Relaxed structures from a DFT study of an adlayer of atomic I on Cu(111)

They can include metastable forms and reference structures, such as a clean host or a free molecule. Learned potentials proposed many of the starting structures, and made any amorphous part.

A slab (Cu64I4), relaxed in rev-vdW-DF2 with the first 32 atoms held:
68
Lattice="10.2041 0 0 -5.102 8.837 0 0 0 22.5" pbc="T T F"
Cu 1.276 0.736 6
Cu 3.826 0.736 6
Cu 6.378 0.736 6
Cu 8.929 0.736 6
Cu 0 2.946 6
Cu 2.551 2.946 6
Cu 5.102 2.946 6
Cu 7.653 2.946 6
Cu -1.276 5.155 6
Cu 1.275 5.155 6
Cu 3.826 5.155 6
Cu 6.378 5.155 6
Cu -2.551 7.364 6
Cu 0 7.364 6
Cu 2.551 7.364 6
Cu 5.102 7.364 6
Cu 0 0 8.083
Cu 2.551 0 8.083
Cu 5.102 0 8.083
Cu 7.653 0 8.083
Cu -1.276 2.209 8.083
Cu 1.275 2.209 8.083
Cu 3.826 2.209 8.083
Cu 6.378 2.209 8.083
Cu -2.551 4.418 8.083
Cu 0 4.418 8.083
Cu 2.551 4.418 8.083
Cu 5.102 4.418 8.083
Cu -3.827 6.628 8.083
Cu -1.276 6.628 8.083
Cu 1.276 6.628 8.083
Cu 3.826 6.628 8.083
Cu 2.521 1.483 10.135
Cu 5.091 1.476 10.143
Cu 7.633 1.484 10.144
Cu 1.254 3.682 10.148
Cu 6.369 3.69 10.143
Cu -2.565 5.91 10.148
Cu -0.023 5.905 10.144
Cu 2.54 5.91 10.148
Cu 5.079 5.912 10.135
Cu -1.299 8.104 10.148
Cu -0.031 1.484 10.169
Cu -1.292 3.698 10.2
Cu 3.791 3.702 10.175
Cu -3.85 8.114 10.204
Cu 1.254 8.107 10.2
Cu 3.801 8.122 10.169
Cu 1.257 5.165 12.149
Cu 1.241 0.742 12.236
Cu 6.316 0.741 12.229
Cu 3.8 0.757 12.156
Cu 8.883 0.762 12.222
Cu -0.023 2.98 12.241
Cu 2.561 2.966 12.223
Cu 5.084 2.956 12.178
Cu 7.618 2.997 12.229
Cu 3.814 5.136 12.223
Cu -1.303 5.163 12.236
Cu 6.346 5.167 12.156
Cu -2.597 7.391 12.236
Cu -0.02 7.384 12.236
Cu 2.51 7.367 12.241
Cu 5.08 7.392 12.236
I 7.35 1.648 14.475
I 1.372 2.229 14.469
I 3.858 6.534 14.469
I -1.318 6.652 14.473

A slab (Cu64I4), relaxed in rev-vdW-DF2 with the first 32 atoms held:
68
Lattice="10.2041 0 0 -5.102 8.837 0 0 0 22.5" pbc="T T F"
Cu 1.276 0.736 6
Cu 3.826 0.736 6
Cu 6.378 0.736 6
Cu 8.929 0.736 6
Cu 0 2.946 6
Cu 2.551 2.946 6
Cu 5.102 2.946 6
Cu 7.653 2.946 6
Cu -1.276 5.155 6
Cu 1.275 5.155 6
Cu 3.826 5.155 6
Cu 6.378 5.155 6
Cu -2.551 7.364 6
Cu 0 7.364 6
Cu 2.551 7.364 6
Cu 5.102 7.364 6
Cu 0 0 8.083
Cu 2.551 0 8.083
Cu 5.102 0 8.083
Cu 7.653 0 8.083
Cu -1.276 2.209 8.083
Cu 1.275 2.209 8.083
Cu 3.826 2.209 8.083
Cu 6.378 2.209 8.083
Cu -2.551 4.418 8.083
Cu 0 4.418 8.083
Cu 2.551 4.418 8.083
Cu 5.102 4.418 8.083
Cu -3.827 6.628 8.083
Cu -1.276 6.628 8.083
Cu 1.276 6.628 8.083
Cu 3.826 6.628 8.083
Cu -1.299 3.699 10.14
Cu 1.247 3.696 10.145
Cu 3.817 3.696 10.139
Cu -3.836 8.115 10.139
Cu 1.252 8.117 10.14
Cu 3.798 8.114 10.145
Cu -0.014 1.491 10.166
Cu 2.534 1.478 10.153
Cu 5.068 1.484 10.201
Cu 7.617 1.496 10.166
Cu 6.365 3.693 10.167
Cu -2.585 5.903 10.201
Cu -0.035 5.915 10.165
Cu 2.537 5.909 10.166
Cu 5.085 5.897 10.153
Cu -1.289 8.111 10.167
Cu 8.898 0.749 12.179
Cu 1.215 0.766 12.221
Cu 3.787 0.762 12.245
Cu 6.356 0.774 12.233
Cu 5.073 2.942 12.232
Cu 0.003 2.956 12.22
Cu 2.527 2.971 12.161
Cu 7.641 2.96 12.226
Cu -1.297 5.193 12.232
Cu 1.245 5.167 12.18
Cu 3.767 5.185 12.222
Cu 6.337 5.181 12.245
Cu -2.581 7.362 12.233
Cu -0.012 7.378 12.226
Cu 2.554 7.374 12.219
Cu 5.078 7.389 12.16
I -1.111 3.751 14.473
I 4.888 4.383 14.473
I 1.44 8.164 14.473
I -2.761 8.811 14.473

A slab (Cu64I5), relaxed in rev-vdW-DF2 with the first 32 atoms held:
69
Lattice="10.2041 0 0 -5.102 8.837 0 0 0 22.5" pbc="T T F"
Cu 1.276 0.736 6
Cu 3.826 0.736 6
Cu 6.378 0.736 6
Cu 8.929 0.736 6
Cu 0 2.946 6
Cu 2.551 2.946 6
Cu 5.102 2.946 6
Cu 7.653 2.946 6
Cu -1.276 5.155 6
Cu 1.275 5.155 6
Cu 3.826 5.155 6
Cu 6.378 5.155 6
Cu -2.551 7.364 6
Cu 0 7.364 6
Cu 2.551 7.364 6
Cu 5.102 7.364 6
Cu 0 0 8.083
Cu 2.551 0 8.083
Cu 5.102 0 8.083
Cu 7.653 0 8.083
Cu -1.276 2.209 8.083
Cu 1.275 2.209 8.083
Cu 3.826 2.209 8.083
Cu 6.378 2.209 8.083
Cu -2.551 4.418 8.083
Cu 0 4.418 8.083
Cu 2.551 4.418 8.083
Cu 5.102 4.418 8.083
Cu -3.827 6.628 8.083
Cu -1.276 6.628 8.083
Cu 1.276 6.628 8.083
Cu 3.826 6.628 8.083
Cu 7.634 1.481 10.148
Cu -2.582 5.91 10.144
Cu 5.079 5.889 10.145
Cu -0.018 1.478 10.158
Cu 2.542 1.475 10.158
Cu 5.08 1.493 10.193
Cu -1.288 3.673 10.169
Cu 1.26 3.693 10.151
Cu 3.802 3.698 10.186
Cu 6.368 3.68 10.151
Cu -0.007 5.911 10.15
Cu 2.551 5.893 10.169
Cu -3.831 8.127 10.162
Cu -1.278 8.106 10.155
Cu 1.247 8.111 10.177
Cu 3.792 8.113 10.154
Cu 1.244 0.725 12.239
Cu 3.813 0.742 12.235
Cu 6.334 0.748 12.222
Cu 8.927 0.731 12.207
Cu -0.048 2.977 12.221
Cu 2.554 2.952 12.211
Cu 5.071 2.956 12.245
Cu 7.635 2.969 12.236
Cu 1.234 5.139 12.202
Cu -1.305 5.161 12.158
Cu 6.384 5.183 12.19
Cu -2.6 7.356 12.199
Cu 2.548 7.401 12.215
Cu 5.084 7.379 12.155
Cu 3.798 5.196 12.28
Cu -0.024 7.35 12.267
I 7.643 1.346 14.437
I 1.267 2.332 14.431
I 5.367 4.501 14.461
I 1.919 6.247 14.461
I -1.536 8.021 14.461

A slab (Cu64I5), relaxed in rev-vdW-DF2 with the first 32 atoms held:
69
Lattice="10.2041 0 0 -5.102 8.837 0 0 0 22.5" pbc="T T F"
Cu 1.276 0.736 6
Cu 3.826 0.736 6
Cu 6.378 0.736 6
Cu 8.929 0.736 6
Cu 0 2.946 6
Cu 2.551 2.946 6
Cu 5.102 2.946 6
Cu 7.653 2.946 6
Cu -1.276 5.155 6
Cu 1.275 5.155 6
Cu 3.826 5.155 6
Cu 6.378 5.155 6
Cu -2.551 7.364 6
Cu 0 7.364 6
Cu 2.551 7.364 6
Cu 5.102 7.364 6
Cu 0 0 8.083
Cu 2.551 0 8.083
Cu 5.102 0 8.083
Cu 7.653 0 8.083
Cu -1.276 2.209 8.083
Cu 1.275 2.209 8.083
Cu 3.826 2.209 8.083
Cu 6.378 2.209 8.083
Cu -2.551 4.418 8.083
Cu 0 4.418 8.083
Cu 2.551 4.418 8.083
Cu 5.102 4.418 8.083
Cu -3.827 6.628 8.083
Cu -1.276 6.628 8.083
Cu 1.276 6.628 8.083
Cu 3.826 6.628 8.083
Cu 7.645 1.472 10.15
Cu -1.278 3.704 10.148
Cu -0.021 5.918 10.148
Cu 5.091 5.907 10.15
Cu -0.026 1.478 10.155
Cu 2.529 1.483 10.158
Cu 5.091 1.483 10.154
Cu 1.268 3.676 10.162
Cu 3.807 3.696 10.16
Cu 6.345 3.701 10.171
Cu -2.577 5.905 10.153
Cu 2.547 5.915 10.154
Cu -3.831 8.112 10.193
Cu -1.281 8.119 10.185
Cu 1.243 8.103 10.17
Cu 3.818 8.121 10.177
Cu 3.796 0.741 12.21
Cu 1.25 0.753 12.229
Cu 6.356 0.789 12.2
Cu -0.02 2.996 12.208
Cu 2.516 2.982 12.24
Cu 5.116 2.981 12.226
Cu 7.638 2.971 12.161
Cu -1.286 5.141 12.198
Cu 1.261 5.17 12.157
Cu 3.787 5.16 12.216
Cu 6.376 5.167 12.235
Cu -2.559 7.393 12.242
Cu 2.545 7.352 12.21
Cu 5.1 7.396 12.219
Cu 8.893 0.763 12.276
Cu 0.014 7.378 12.289
I 3.906 2.166 14.434
I 4.965 5.971 14.44
I 0.036 1.723 14.466
I -1.377 6.376 14.466
I 1.863 8.471 14.459

A slab (Cu64I5), relaxed in rev-vdW-DF2 with the first 32 atoms held:
69
Lattice="10.2041 0 0 -5.102 8.837 0 0 0 22.5" pbc="T T F"
Cu 1.276 0.736 6
Cu 3.826 0.736 6
Cu 6.378 0.736 6
Cu 8.929 0.736 6
Cu 0 2.946 6
Cu 2.551 2.946 6
Cu 5.102 2.946 6
Cu 7.653 2.946 6
Cu -1.276 5.155 6
Cu 1.275 5.155 6
Cu 3.826 5.155 6
Cu 6.378 5.155 6
Cu -2.551 7.364 6
Cu 0 7.364 6
Cu 2.551 7.364 6
Cu 5.102 7.364 6
Cu 0 0 8.083
Cu 2.551 0 8.083
Cu 5.102 0 8.083
Cu 7.653 0 8.083
Cu -1.276 2.209 8.083
Cu 1.275 2.209 8.083
Cu 3.826 2.209 8.083
Cu 6.378 2.209 8.083
Cu -2.551 4.418 8.083
Cu 0 4.418 8.083
Cu 2.551 4.418 8.083
Cu 5.102 4.418 8.083
Cu -3.827 6.628 8.083
Cu -1.276 6.628 8.083
Cu 1.276 6.628 8.083
Cu 3.826 6.628 8.083
Cu 1.272 3.69 10.147
Cu -0.016 5.887 10.144
Cu -0.014 1.466 10.155
Cu 2.53 1.503 10.164
Cu 5.077 1.482 10.153
Cu 7.636 1.484 10.159
Cu -1.315 3.695 10.163
Cu 3.807 3.684 10.187
Cu 6.36 3.7 10.16
Cu -2.575 5.916 10.157
Cu 2.537 5.913 10.158
Cu 5.074 5.892 10.195
Cu -3.843 8.1 10.176
Cu -1.309 8.113 10.152
Cu 1.27 8.121 10.173
Cu 3.807 8.105 10.154
Cu 1.219 0.748 12.213
Cu 3.832 0.743 12.195
Cu 6.347 0.713 12.224
Cu 8.909 0.774 12.213
Cu -0.028 2.955 12.158
Cu 5.073 2.979 12.21
Cu 7.654 2.965 12.247
Cu -1.271 5.157 12.198
Cu 1.221 5.175 12.195
Cu 6.358 5.171 12.239
Cu -0.018 7.372 12.163
Cu 2.514 7.364 12.25
Cu 5.083 7.354 12.218
Cu 2.507 2.933 12.283
Cu 3.804 5.157 12.25
Cu -2.557 7.387 12.271
I 6.263 2.161 14.433
I 3.922 8.194 14.441
I 2.539 0.785 14.458
I 2.327 4.641 14.47
I -2.373 5.74 14.469

A slab (Cu64I5), relaxed in rev-vdW-DF2 with the first 32 atoms held:
69
Lattice="10.2041 0 0 -5.102 8.837 0 0 0 22.5" pbc="T T F"
Cu 1.276 0.736 6
Cu 3.826 0.736 6
Cu 6.378 0.736 6
Cu 8.929 0.736 6
Cu 0 2.946 6
Cu 2.551 2.946 6
Cu 5.102 2.946 6
Cu 7.653 2.946 6
Cu -1.276 5.155 6
Cu 1.275 5.155 6
Cu 3.826 5.155 6
Cu 6.378 5.155 6
Cu -2.551 7.364 6
Cu 0 7.364 6
Cu 2.551 7.364 6
Cu 5.102 7.364 6
Cu 0 0 8.083
Cu 2.551 0 8.083
Cu 5.102 0 8.083
Cu 7.653 0 8.083
Cu -1.276 2.209 8.083
Cu 1.275 2.209 8.083
Cu 3.826 2.209 8.083
Cu 6.378 2.209 8.083
Cu -2.551 4.418 8.083
Cu 0 4.418 8.083
Cu 2.551 4.418 8.083
Cu 5.102 4.418 8.083
Cu -3.827 6.628 8.083
Cu -1.276 6.628 8.083
Cu 1.276 6.628 8.083
Cu 3.826 6.628 8.083
Cu -1.284 3.681 10.15
Cu -0.002 5.913 10.148
Cu -3.837 8.116 10.15
Cu 1.255 8.127 10.148
Cu -0.009 1.493 10.177
Cu 2.546 1.484 10.193
Cu 5.096 1.491 10.185
Cu 7.621 1.475 10.169
Cu 1.249 3.687 10.156
Cu 3.804 3.692 10.158
Cu 6.367 3.692 10.154
Cu -2.583 5.91 10.171
Cu 2.544 5.885 10.162
Cu 5.083 5.905 10.16
Cu -1.301 8.114 10.154
Cu 3.823 8.124 10.155
Cu 8.923 0.724 12.209
Cu 1.274 0.768 12.219
Cu 3.818 0.765 12.242
Cu 5.072 2.949 12.21
Cu 2.525 2.962 12.229
Cu 7.631 2.998 12.2
Cu -1.29 5.181 12.161
Cu 1.256 5.206 12.208
Cu 3.792 5.191 12.24
Cu 6.392 5.19 12.225
Cu -2.552 7.376 12.235
Cu -0.01 7.351 12.198
Cu 2.537 7.379 12.157
Cu 5.063 7.369 12.217
Cu 6.392 0.75 12.287
Cu -0.035 2.973 12.278
I 5.187 4.373 14.433
I -3.957 8.177 14.441
I 8.253 1.848 14.458
I 1.318 3.937 14.467
I -0.094 8.591 14.466

A slab (Cu64I6), relaxed in rev-vdW-DF2 with the first 32 atoms held:
70
Lattice="10.2041 0 0 -5.102 8.837 0 0 0 22.5" pbc="T T F"
Cu 1.276 0.736 6
Cu 3.826 0.736 6
Cu 6.378 0.736 6
Cu 8.929 0.736 6
Cu 0 2.946 6
Cu 2.551 2.946 6
Cu 5.102 2.946 6
Cu 7.653 2.946 6
Cu -1.276 5.155 6
Cu 1.275 5.155 6
Cu 3.826 5.155 6
Cu 6.378 5.155 6
Cu -2.551 7.364 6
Cu 0 7.364 6
Cu 2.551 7.364 6
Cu 5.102 7.364 6
Cu 0 0 8.083
Cu 2.551 0 8.083
Cu 5.102 0 8.083
Cu 7.653 0 8.083
Cu -1.276 2.209 8.083
Cu 1.275 2.209 8.083
Cu 3.826 2.209 8.083
Cu 6.378 2.209 8.083
Cu -2.551 4.418 8.083
Cu 0 4.418 8.083
Cu 2.551 4.418 8.083
Cu 5.102 4.418 8.083
Cu -3.827 6.628 8.083
Cu -1.276 6.628 8.083
Cu 1.276 6.628 8.083
Cu 3.826 6.628 8.083
Cu 5.088 5.899 10.137
Cu -0.007 1.459 10.174
Cu 2.523 1.499 10.157
Cu 5.079 1.492 10.156
Cu 7.66 1.484 10.159
Cu -1.311 3.698 10.174
Cu 1.277 3.704 10.175
Cu 3.828 3.671 10.174
Cu 6.358 3.679 10.17
Cu -2.554 5.923 10.168
Cu -0.022 5.881 10.158
Cu 2.529 5.909 10.17
Cu -3.827 8.11 10.167
Cu -1.29 8.098 10.155
Cu 1.273 8.113 10.154
Cu 3.789 8.107 10.172
Cu 6.355 0.73 12.157
Cu 3.826 0.751 12.154
Cu -0.016 2.957 12.176
Cu 3.821 5.181 12.163
Cu 6.345 5.162 12.16
Cu -0.028 7.39 12.154
Cu 5.098 7.358 12.157
Cu 1.237 0.762 12.268
Cu 8.915 0.774 12.261
Cu 2.51 2.943 12.267
Cu 5.083 2.958 12.313
Cu 7.666 2.968 12.271
Cu 1.255 5.138 12.268
Cu -1.271 5.155 12.256
Cu -2.567 7.372 12.308
Cu 2.539 7.376 12.312
I 0.788 6.612 14.447
I 2.753 0.445 14.452
I 6.626 1.821 14.451
I 3.546 4.092 14.458
I -2.771 5.469 14.455
I 4.293 8.146 14.45

A slab (Cu64I6), relaxed in rev-vdW-DF2 with the first 32 atoms held:
70
Lattice="10.2041 0 0 -5.102 8.837 0 0 0 22.5" pbc="T T F"
Cu 1.276 0.736 6
Cu 3.826 0.736 6
Cu 6.378 0.736 6
Cu 8.929 0.736 6
Cu 0 2.946 6
Cu 2.551 2.946 6
Cu 5.102 2.946 6
Cu 7.653 2.946 6
Cu -1.276 5.155 6
Cu 1.275 5.155 6
Cu 3.826 5.155 6
Cu 6.378 5.155 6
Cu -2.551 7.364 6
Cu 0 7.364 6
Cu 2.551 7.364 6
Cu 5.102 7.364 6
Cu 0 0 8.083
Cu 2.551 0 8.083
Cu 5.102 0 8.083
Cu 7.653 0 8.083
Cu -1.276 2.209 8.083
Cu 1.275 2.209 8.083
Cu 3.826 2.209 8.083
Cu 6.378 2.209 8.083
Cu -2.551 4.418 8.083
Cu 0 4.418 8.083
Cu 2.551 4.418 8.083
Cu 5.102 4.418 8.083
Cu -3.827 6.628 8.083
Cu -1.276 6.628 8.083
Cu 1.276 6.628 8.083
Cu 3.826 6.628 8.083
Cu 5.087 1.481 10.137
Cu -0.022 1.463 10.158
Cu 2.529 1.491 10.169
Cu 7.65 1.505 10.166
Cu -1.29 3.681 10.154
Cu 1.272 3.695 10.154
Cu 3.788 3.689 10.171
Cu 6.377 3.692 10.167
Cu -2.579 5.918 10.156
Cu -0.023 5.91 10.155
Cu 2.558 5.902 10.159
Cu 5.095 5.878 10.173
Cu -3.825 8.123 10.173
Cu -1.275 8.09 10.173
Cu 1.256 8.098 10.169
Cu 3.791 8.117 10.172
Cu 6.345 0.745 12.159
Cu 3.82 0.762 12.162
Cu 5.097 2.941 12.155
Cu -0.028 2.971 12.155
Cu 1.251 5.15 12.156
Cu -1.277 5.169 12.154
Cu 5.085 7.376 12.173
Cu 1.254 0.72 12.263
Cu 8.932 0.737 12.256
Cu 2.539 2.958 12.308
Cu 7.636 2.953 12.304
Cu 3.813 5.193 12.261
Cu 6.339 5.182 12.264
Cu -2.592 7.362 12.267
Cu -0.019 7.377 12.307
Cu 2.563 7.386 12.267
I 0.786 2.183 14.447
I 4.29 3.72 14.45
I 1.532 6.237 14.45
I 7.43 1.054 14.455
I -2.353 4.865 14.452
I -1.547 8.507 14.458

A slab (Cu64I6), relaxed in rev-vdW-DF2 with the first 32 atoms held:
70
Lattice="10.2041 0 0 -5.102 8.837 0 0 0 22.5" pbc="T T F"
Cu 1.276 0.736 6
Cu 3.826 0.736 6
Cu 6.378 0.736 6
Cu 8.929 0.736 6
Cu 0 2.946 6
Cu 2.551 2.946 6
Cu 5.102 2.946 6
Cu 7.653 2.946 6
Cu -1.276 5.155 6
Cu 1.275 5.155 6
Cu 3.826 5.155 6
Cu 6.378 5.155 6
Cu -2.551 7.364 6
Cu 0 7.364 6
Cu 2.551 7.364 6
Cu 5.102 7.364 6
Cu 0 0 8.083
Cu 2.551 0 8.083
Cu 5.102 0 8.083
Cu 7.653 0 8.083
Cu -1.276 2.209 8.083
Cu 1.275 2.209 8.083
Cu 3.826 2.209 8.083
Cu 6.378 2.209 8.083
Cu -2.551 4.418 8.083
Cu 0 4.418 8.083
Cu 2.551 4.418 8.083
Cu 5.102 4.418 8.083
Cu -3.827 6.628 8.083
Cu -1.276 6.628 8.083
Cu 1.276 6.628 8.083
Cu 3.826 6.628 8.083
Cu 3.813 8.109 10.138
Cu 0.009 1.477 10.174
Cu 2.523 1.484 10.154
Cu 5.09 1.469 10.154
Cu 7.626 1.483 10.17
Cu -1.295 3.669 10.173
Cu 1.239 3.692 10.156
Cu 3.821 3.696 10.153
Cu 6.375 3.707 10.158
Cu -2.583 5.914 10.174
Cu 0.008 5.904 10.171
Cu 2.541 5.887 10.167
Cu 5.073 5.878 10.166
Cu -3.834 8.118 10.169
Cu -1.281 8.089 10.158
Cu 1.252 8.13 10.17
Cu 8.904 0.73 12.162
Cu 3.819 0.759 12.155
Cu 2.539 2.938 12.154
Cu 5.066 2.957 12.155
Cu -1.294 5.163 12.174
Cu 2.553 7.371 12.155
Cu 5.079 7.388 12.159
Cu 1.255 0.747 12.307
Cu 6.361 0.741 12.308
Cu -0.019 2.982 12.268
Cu 7.656 2.973 12.265
Cu 1.233 5.174 12.263
Cu 3.811 5.165 12.302
Cu 6.379 5.152 12.258
Cu -2.564 7.342 12.268
Cu -0.04 7.357 12.259
I 6.152 2.649 14.449
I 2.258 4.024 14.45
I 1.469 7.682 14.449
I -2.09 8.814 14.449
I -0.494 1.506 14.459
I 5.347 6.295 14.455

A slab (Cu64I7), relaxed in rev-vdW-DF2 with the first 32 atoms held:
71
Lattice="10.2041 0 0 -5.102 8.837 0 0 0 22.5" pbc="T T F"
Cu 1.276 0.736 6
Cu 3.826 0.736 6
Cu 6.378 0.736 6
Cu 8.929 0.736 6
Cu 0 2.946 6
Cu 2.551 2.946 6
Cu 5.102 2.946 6
Cu 7.653 2.946 6
Cu -1.276 5.155 6
Cu 1.275 5.155 6
Cu 3.826 5.155 6
Cu 6.378 5.155 6
Cu -2.551 7.364 6
Cu 0 7.364 6
Cu 2.551 7.364 6
Cu 5.102 7.364 6
Cu 0 0 8.083
Cu 2.551 0 8.083
Cu 5.102 0 8.083
Cu 7.653 0 8.083
Cu -1.276 2.209 8.083
Cu 1.275 2.209 8.083
Cu 3.826 2.209 8.083
Cu 6.378 2.209 8.083
Cu -2.551 4.418 8.083
Cu 0 4.418 8.083
Cu 2.551 4.418 8.083
Cu 5.102 4.418 8.083
Cu -3.827 6.628 8.083
Cu -1.276 6.628 8.083
Cu 1.276 6.628 8.083
Cu 3.826 6.628 8.083
Cu 1.264 3.689 10.131
Cu -2.551 5.899 10.147
Cu 5.088 5.888 10.148
Cu -3.847 8.119 10.148
Cu 0.001 1.46 10.174
Cu 2.536 1.465 10.168
Cu 5.074 1.483 10.184
Cu 7.649 1.491 10.182
Cu -1.299 3.696 10.167
Cu 3.827 3.71 10.171
Cu 6.355 3.662 10.165
Cu -0.036 5.899 10.171
Cu 2.552 5.904 10.168
Cu -1.259 8.111 10.163
Cu 1.269 8.093 10.183
Cu 3.795 8.13 10.165
Cu 6.345 5.177 12.147
Cu -2.57 7.348 12.146
Cu 5.108 7.381 12.146
Cu 6.365 0.745 12.194
Cu 2.516 2.945 12.152
Cu -0.008 2.975 12.154
Cu 1.276 5.15 12.152
Cu 1.258 0.746 12.315
Cu 3.827 0.746 12.279
Cu 8.905 0.741 12.277
Cu 7.637 2.942 12.274
Cu 5.095 2.952 12.274
Cu -1.289 5.164 12.312
Cu 3.811 5.161 12.312
Cu -0.016 7.381 12.273
Cu 2.527 7.379 12.278
I -0.19 1.902 14.448
I 3.53 3.335 14.446
I 7.187 4.477 14.438
I 0.436 5.846 14.447
I 4.094 6.999 14.44
I -2.39 8.423 14.438
I 6.357 0.745 14.695

A slab (Cu64I7), relaxed in rev-vdW-DF2 with the first 32 atoms held:
71
Lattice="10.2041 0 0 -5.102 8.837 0 0 0 22.5" pbc="T T F"
Cu 1.276 0.736 6
Cu 3.826 0.736 6
Cu 6.378 0.736 6
Cu 8.929 0.736 6
Cu 0 2.946 6
Cu 2.551 2.946 6
Cu 5.102 2.946 6
Cu 7.653 2.946 6
Cu -1.276 5.155 6
Cu 1.275 5.155 6
Cu 3.826 5.155 6
Cu 6.378 5.155 6
Cu -2.551 7.364 6
Cu 0 7.364 6
Cu 2.551 7.364 6
Cu 5.102 7.364 6
Cu 0 0 8.083
Cu 2.551 0 8.083
Cu 5.102 0 8.083
Cu 7.653 0 8.083
Cu -1.276 2.209 8.083
Cu 1.275 2.209 8.083
Cu 3.826 2.209 8.083
Cu 6.378 2.209 8.083
Cu -2.551 4.418 8.083
Cu 0 4.418 8.083
Cu 2.551 4.418 8.083
Cu 5.102 4.418 8.083
Cu -3.827 6.628 8.083
Cu -1.276 6.628 8.083
Cu 1.276 6.628 8.083
Cu 3.826 6.628 8.083
Cu 7.632 1.491 10.147
Cu -2.562 5.899 10.13
Cu 1.261 8.098 10.147
Cu 3.826 8.108 10.147
Cu 0.016 1.483 10.163
Cu 2.544 1.466 10.184
Cu 5.07 1.502 10.164
Cu -1.292 3.674 10.168
Cu 1.247 3.692 10.185
Cu 3.822 3.7 10.182
Cu 6.378 3.669 10.173
Cu 0 5.919 10.17
Cu 2.529 5.871 10.165
Cu 5.078 5.906 10.167
Cu -3.863 8.108 10.171
Cu -1.275 8.114 10.168
Cu 8.908 0.721 12.145
Cu 6.383 0.753 12.143
Cu 2.516 7.385 12.146
Cu 2.537 2.954 12.194
Cu -1.31 5.154 12.151
Cu 6.369 5.185 12.152
Cu -2.552 7.359 12.151
Cu 1.259 0.754 12.274
Cu 3.802 0.752 12.279
Cu 0 2.955 12.278
Cu 5.078 2.95 12.277
Cu 7.635 2.955 12.314
Cu 1.268 5.163 12.275
Cu 3.811 5.152 12.275
Cu -0.017 7.371 12.311
Cu 5.088 7.375 12.312
I 5.371 0.379 14.438
I 9.089 1.797 14.436
I 6.185 4.116 14.447
I -0.299 5.55 14.447
I 3.358 6.689 14.438
I -3.389 8.054 14.446
I 2.525 2.957 14.696

A slab (Cu64I7), relaxed in rev-vdW-DF2 with the first 32 atoms held:
71
Lattice="10.2041 0 0 -5.102 8.837 0 0 0 22.5" pbc="T T F"
Cu 1.276 0.736 6
Cu 3.826 0.736 6
Cu 6.378 0.736 6
Cu 8.929 0.736 6
Cu 0 2.946 6
Cu 2.551 2.946 6
Cu 5.102 2.946 6
Cu 7.653 2.946 6
Cu -1.276 5.155 6
Cu 1.275 5.155 6
Cu 3.826 5.155 6
Cu 6.378 5.155 6
Cu -2.551 7.364 6
Cu 0 7.364 6
Cu 2.551 7.364 6
Cu 5.102 7.364 6
Cu 0 0 8.083
Cu 2.551 0 8.083
Cu 5.102 0 8.083
Cu 7.653 0 8.083
Cu -1.276 2.209 8.083
Cu 1.275 2.209 8.083
Cu 3.826 2.209 8.083
Cu 6.378 2.209 8.083
Cu -2.551 4.418 8.083
Cu 0 4.418 8.083
Cu 2.551 4.418 8.083
Cu 5.102 4.418 8.083
Cu -3.827 6.628 8.083
Cu -1.276 6.628 8.083
Cu 1.276 6.628 8.083
Cu 3.826 6.628 8.083
Cu 1.264 3.689 10.131
Cu -2.551 5.899 10.147
Cu 5.088 5.889 10.148
Cu -3.847 8.119 10.148
Cu 0.001 1.46 10.173
Cu 2.535 1.465 10.169
Cu 5.074 1.483 10.184
Cu 7.649 1.491 10.181
Cu -1.3 3.697 10.167
Cu 3.828 3.71 10.171
Cu 6.355 3.662 10.165
Cu -0.035 5.899 10.171
Cu 2.552 5.904 10.169
Cu -1.259 8.111 10.163
Cu 1.269 8.092 10.183
Cu 3.795 8.13 10.165
Cu 6.344 5.177 12.146
Cu -2.571 7.349 12.145
Cu 5.107 7.382 12.146
Cu 6.365 0.744 12.189
Cu 2.517 2.944 12.151
Cu -0.008 2.976 12.153
Cu 1.276 5.15 12.151
Cu 1.258 0.746 12.314
Cu 3.827 0.745 12.28
Cu 8.906 0.741 12.277
Cu 7.637 2.942 12.275
Cu 5.094 2.951 12.275
Cu -1.29 5.164 12.312
Cu 3.811 5.161 12.312
Cu -0.016 7.381 12.274
Cu 2.527 7.379 12.279
I -0.193 1.904 14.447
I 3.526 3.336 14.447
I 7.183 4.478 14.439
I 0.435 5.843 14.446
I 4.093 7 14.44
I -2.392 8.421 14.438
I 6.354 0.744 14.689
